Relaxed crystal structures

YTi2N3 (P-3m1), relaxed in r2SCAN:
{"group": "P-3m1", "cell": {"a": 3.139, "c": 7.72}, "sites": [["Y", "1a", 0, 0, 0], ["Ti", "2d", "1/3", "2/3", 0.3474], ["N", "1b", 0, 0, 0.5], ["N", "2d", "1/3", "2/3", 0.8052]]}
